Relaxed surfaces of CuF2 (P21/c)

Miller indices refer to the conventional cell with roughly a = 3.3 Å, b = 4.5 Å, c = 5.3 Å, beta = 121.1°. A slab's termination, or an adsorbate's site, needn't be the most stable one. Unless it was free, the lattice is the bulk crystal's, which may come from another functional.

A (100) slab (8 Cu and 16 F atoms), relaxed in r2SCAN:
24
Lattice="4.5284 0 0 0 5.3026 0 0 0 24.1664" pbc="T T F"
F 0.892 1.536 7.094
F 1.372 4.188 7.092
Cu 0.047 0.018 7.8
Cu 2.216 2.67 7.8
F 3.165 1.129 8.451
F 3.627 3.781 8.451
F 1.369 2.491 9.949
F 0.895 5.142 9.95
Cu 2.27 0.951 10.643
Cu 4.522 3.603 10.643
F 3.634 2.066 11.353
F 3.159 4.717 11.353
F 1.37 0.804 12.814
F 0.895 3.455 12.813
Cu 0.006 1.918 13.524
Cu 2.258 4.569 13.523
F 3.634 0.378 14.217
F 3.159 3.03 14.216
F 0.901 1.74 15.716
F 1.363 4.391 15.716
Cu 4.481 0.199 16.366
Cu 2.312 2.851 16.367
F 3.157 1.333 17.073
F 3.636 3.984 17.074
